Relaxed crystal structures

Sc3Ni3Ga (Cmcm), relaxed in r2SCAN:
{"group": "Cmcm", "cell": {"a": 4.064, "b": 9.109, "c": 12.118}, "sites": [["Sc", "4c", 0, 0.017, 0.25], ["Sc", "8f", 0, 0.2979, 0.1054], ["Ni", "4c", 0, 0.7318, 0.25], ["Ni", "8f", 0, 0.4128, 0.5912], ["Ga", "4a", 0, 0, 0]]}

Sc2Ni2Sn (Cmmm), relaxed in r2SCAN:
{"group": "Cmmm", "cell": {"a": 3.892, "b": 13.371, "c": 3.329}, "sites": [["Sc", "4i", 0, 0.1402, 0], ["Ni", "4j", 0, 0.3044, 0.5], ["Sn", "2c", 0.5, 0, 0.5]]}

Sc4TiNi5 (Cmmm), relaxed in r2SCAN:
{"group": "Cmmm", "cell": {"a": 22.269, "b": 4.394, "c": 3.099}, "sites": [["Ti", "2a", 0, 0, 0], ["Sc", "4g", 0.198, 0, 0], ["Sc", "4g", 0.4006, 0, 0], ["Ni", "2c", 0.5, 0, 0.5], ["Ni", "4h", 0.0874, 0, 0.5], ["Ni", "4h", 0.2957, 0, 0.5]]}

Sc4Ni3Si (Amm2), relaxed in r2SCAN:
{"group": "Amm2", "cell": {"a": 8.042, "b": 3.385, "c": 9.927}, "sites": [["Sc", "2a", 0, 0, 0.1514], ["Sc", "2b", 0.5, 0, 0.14], ["Sc", "4c", 0.2612, 0, 0.8616], ["Si", "2a", 0, 0, 0.4325], ["Ni", "2b", 0.5, 0, 0.4282], ["Ni", "4c", 0.2416, 0, 0.5747]]}
